Relaxed surfaces of AgZn2AlSe4 (I-42m)

Miller indices refer to the conventional cell with roughly a = 5.9 Å, c = 11.4 Å. A slab's termination, or an adsorbate's site, needn't be the most stable one. Unless it was free, the lattice is the bulk crystal's, which may come from another functional.

A (110) slab (3 Ag, 3 Al, 12 Se and 6 Zn atoms), relaxed in r2SCAN+rVV10 with the first 8 atoms held:
24
Lattice="6.9162 0 0 -2.075 6.5976 0 0 0 24.7653" pbc="T T F"
Ag 0 0 11.292
Se 2.448 0.91 11.292
Al 2.421 3.299 11.292
Se 4.707 3.989 11.292
Se 1.263 4.148 13.201
Zn 3.458 0 13.337
Zn -1.038 3.299 13.337
Se 5.759 0.849 13.474
Se 2.393 0.599 7.064
Se 4.988 4.135 7.064
Ag 2.758 3.052 7.705
Al -1.706 6.327 7.739
Se 5.742 0.862 9.079
Zn 3.415 0.027 9.189
Zn 5.84 3.332 9.189
Se 1.228 4.174 9.429
Se 2.273 0.808 15.329
Se 4.753 4.187 15.329
Al -2.062 6.588 15.406
Ag 2.139 3.505 15.651
Zn -0.633 3.174 16.903
Zn 1.623 6.249 16.903
Se 5.843 0.788 17.372
Se 1.198 4.196 17.968

A (001) slab (3 Ag, 3 Al, 12 Se and 6 Zn atoms), relaxed in r2SCAN+rVV10:
24
Lattice="5.7864 0 0 0 5.7864 0 0 0 31.1282" pbc="T T F"
Se 1.443 1.153 8.465
Zn 0 2.893 8.524
Se 4.343 4.633 8.465
Ag 2.893 2.893 9.844
Al 0 0 9.997
Se 4.43 1.382 11.413
Se 1.357 4.404 11.413
Zn 2.893 0 12.756
Zn 0 2.893 12.79
Se 1.547 1.537 14.128
Se 4.239 4.25 14.128
Ag 0 0 15.564
Al 2.893 2.893 15.564
Se 4.239 1.537 17.001
Se 1.547 4.25 17.001
Zn 0 2.893 18.338
Zn 2.893 0 18.372
Se 1.357 1.382 19.715
Se 4.43 4.404 19.715
Al 0 0 21.131
Ag 2.893 2.893 21.284
Zn 0 2.893 22.604
Se 4.343 1.153 22.663
Se 1.443 4.633 22.663

A (102) slab (6 Ag, 6 Al, 24 Se and 12 Zn atoms), relaxed in r2SCAN+rVV10:
48
Lattice="5.7864 0 0 0 16.0717 0 0 0 24.6311" pbc="T T F"
Se 1.05 6.036 6.738
Se 1.686 2.187 7.003
Se 1.565 13.821 7.257
Se 1.442 9.885 7.354
Ag 0.459 0.071 7.736
Zn 0.335 3.937 7.762
Al 0.339 7.888 7.892
Zn 0.338 11.961 8.016
Ag 2.532 5.964 8.889
Zn 2.75 1.901 9.114
Al 2.808 14.013 9.246
Se 4.283 3.919 9.33
Zn 2.888 9.925 9.34
Se 4.156 11.985 9.339
Se 4.189 15.963 9.336
Se 4.333 7.927 9.402
Se 1.275 1.917 11.151
Al 5.686 3.863 11.266
Se 1.307 5.827 11.271
Se 1.511 14.035 11.275
Zn 5.702 15.928 11.28
Se 1.487 9.759 11.366
Ag 5.77 11.921 11.417
Zn 5.725 7.854 11.466
Ag 2.877 1.77 13.214
Zn 2.831 5.837 13.165
Se 4.38 3.932 13.265
Se 4.201 7.864 13.36
Al 2.793 9.828 13.365
Zn 2.808 13.835 13.352
Se 4.404 15.728 13.356
Se 4.168 11.774 13.48
Se 1.44 5.764 15.229
Se 1.263 1.706 15.292
Zn 5.781 3.766 15.291
Se 1.39 9.772 15.301
Se 1.296 13.8 15.295
Al 5.701 15.749 15.385
Zn 5.643 11.79 15.517
Ag 5.425 7.727 15.742
Zn 3.231 1.73 16.615
Al 3.232 5.803 16.739
Zn 3.228 9.754 16.869
Ag 3.352 13.62 16.895
Se 4.335 3.806 17.277
Se 4.458 15.942 17.374
Se 4.579 11.504 17.628
Se 3.943 7.655 17.893

A (101) slab (6 Ag, 6 Al, 24 Se and 12 Zn atoms), relaxed in r2SCAN+rVV10:
48
Lattice="5.7864 0 0 0 12.5639 0 0 0 29.8086" pbc="T T F"
Se 4.351 4.525 7.822
Se 1.733 10.406 7.783
Ag 0.08 12.172 8.091
Zn 3.127 3.016 9.035
Se 1.489 6.753 9.076
Zn 0.385 8.855 9.066
Se 4.048 0.706 9.302
Al 5.679 5.057 9.649
Al 2.825 11.236 9.73
Se 1.149 3.072 10.321
Se 4.184 9.327 10.317
Zn 2.849 7.307 11.011
Zn 5.728 1.079 11.109
Se 1.505 11.843 11.643
Se 4.465 5.618 11.652
Ag 2.852 3.644 12.208
Ag 5.744 9.839 12.34
Se 1.546 7.895 13.028
Se 4.378 1.661 13.069
Zn 0 6.093 13.649
Zn 2.866 12.377 13.631
Se 1.363 4.165 14.335
Se 4.212 10.462 14.366
Al 5.772 2.301 14.912
Al 2.878 8.55 14.896
Se 1.319 0.389 15.443
Se 4.257 6.686 15.474
Zn 2.894 4.758 16.16
Zn 5.759 11.038 16.177
Se 1.485 9.19 16.74
Se 4.439 2.956 16.781
Ag 2.85 1.012 17.469
Ag 5.745 7.207 17.601
Se 1.572 5.233 18.156
Se 4.398 11.571 18.166
Zn 2.835 9.772 18.7
Zn 5.743 3.544 18.797
Se 1.29 1.524 19.491
Se 4.042 7.779 19.488
Al 5.718 12.179 20.079
Al 2.786 5.794 20.16
Se 1.155 10.145 20.506
Zn 3.279 1.996 20.743
Se 4.383 4.098 20.733
Zn 0.233 7.835 20.773
Ag 2.973 11.243 21.717
Se 4.626 0.445 22.025
Se 1.458 6.326 21.987

A (110) slab (5 Ag, 5 Al, 20 Se and 10 Zn atoms), relaxed in r2SCAN+rVV10 with the first 16 atoms held:
40
Lattice="6.9162 0 0 -2.075 6.5976 0 0 0 32.9486" pbc="T T F"
Se 1.263 4.148 13.201
Zn 3.458 0 13.337
Zn -1.038 3.299 13.337
Se 5.759 0.849 13.474
Al 0 0 15.383
Se 2.287 0.69 15.383
Ag 2.421 3.299 15.383
Se 4.869 4.209 15.383
Se 5.759 0.849 17.293
Zn 3.458 0 17.429
Zn -1.038 3.299 17.429
Se 1.263 4.148 17.565
Ag 0 0 19.475
Se 2.448 0.91 19.475
Al 2.421 3.299 19.475
Se 4.707 3.989 19.475
Se 2.4 0.596 7.056
Se 4.993 4.129 7.056
Ag 2.759 3.051 7.703
Al -1.696 6.32 7.731
Se 5.744 0.86 9.061
Zn 3.422 0.019 9.18
Zn 5.85 3.327 9.18
Se 1.234 4.169 9.425
Ag 6.91 0.004 11.265
Se 2.457 0.909 11.283
Al 2.419 3.3 11.302
Se 4.711 3.981 11.283
Se 1.287 4.131 21.434
Zn 3.477 0.001 21.496
Zn 5.883 3.28 21.496
Se 5.791 0.826 21.68
Se 2.302 0.787 23.513
Se 4.781 4.166 23.513
Al -2.032 6.566 23.61
Ag 2.184 3.472 23.884
Zn -0.609 3.153 25.091
Zn 1.651 6.233 25.091
Se 5.87 0.768 25.573
Se 1.205 4.191 26.173
